Relaxed structures: PtSe2 on Mo0.5W0.5Se2

In the stack, the two sheets are strained by up to about 3% to share a cell.

The stack (Mo8Pt13Se58W8), relaxed in r2SCAN+rVV10:
87
Lattice="13.2645 0 0 6.6322 11.488 0 0 0 23.4803" pbc="T T F"
Se 3.316 1.916 7.007
Se 6.632 1.916 7.005
Se 9.948 1.916 7.007
Se 13.264 1.916 7.005
Se 4.974 4.785 7.003
Se 8.29 4.786 7.003
Se 11.606 4.785 7.002
Se 14.923 4.785 7.002
Se 6.632 7.66 7.007
Se 9.948 7.66 7.004
Se 13.264 7.66 7.006
Se 16.581 7.659 7.005
Se 8.29 10.53 7.002
Se 11.607 10.53 7.001
Se 14.923 10.529 7.002
Se 18.239 10.529 7.003
W 4.976 2.878 8.664
W 8.29 2.879 8.664
W 11.607 2.878 8.665
W 14.922 2.878 8.664
Mo 3.315 5.737 8.664
Mo 6.632 5.738 8.665
Mo 9.947 5.739 8.663
Mo 13.263 5.737 8.661
W 8.29 8.624 8.663
W 11.606 8.623 8.66
W 14.923 8.621 8.661
W 18.238 8.622 8.664
Mo 6.632 11.482 8.665
Mo 9.949 11.482 8.663
Mo 13.266 11.482 8.662
Mo 16.581 11.482 8.664
Se 3.319 1.916 10.323
Se 6.635 1.915 10.324
Se 9.948 1.916 10.324
Se 13.264 1.916 10.326
Se 4.974 4.785 10.33
Se 8.289 4.788 10.328
Se 11.603 4.788 10.324
Se 14.92 4.784 10.326
Se 6.632 7.661 10.324
Se 9.948 7.664 10.317
Se 13.262 7.658 10.313
Se 16.579 7.656 10.322
Se 8.293 10.531 10.325
Se 11.61 10.53 10.319
Se 14.924 10.526 10.322
Se 18.239 10.528 10.328
Se 11.534 0.76 13.821
Se 1.84 1.642 13.821
Se 5.41 2.528 13.821
Se 8.983 3.41 13.821
Se 12.558 4.292 13.823
Se 16.129 5.179 13.822
Se 6.431 6.06 13.82
Se 10.003 6.94 13.826
Se 13.577 7.83 13.829
Se 17.147 8.714 13.823
Se 7.45 9.593 13.822
Se 11.02 10.479 13.827
Se 14.593 11.368 13.825
Pt 0.31 0.17 15.152
Pt 3.881 1.055 15.153
Pt 7.453 1.937 15.154
Pt 11.023 2.821 15.153
Pt 14.594 3.704 15.152
Pt 4.902 4.589 15.154
Pt 8.472 5.471 15.154
Pt 12.044 6.355 15.155
Pt 15.616 7.24 15.155
Pt 5.923 8.123 15.153
Pt 9.493 9.007 15.155
Pt 13.064 9.891 15.156
Pt 16.636 10.774 15.153
Se 5.922 0.465 16.486
Se 9.492 1.348 16.485
Se 13.065 2.232 16.485
Se 3.371 3.116 16.485
Se 6.942 4 16.486
Se 10.513 4.884 16.485
Se 14.086 5.766 16.486
Se 4.392 6.65 16.486
Se 7.962 7.534 16.487
Se 11.534 8.418 16.485
Se 15.105 9.302 16.485
Se 18.676 10.185 16.485
Se 8.983 11.069 16.485
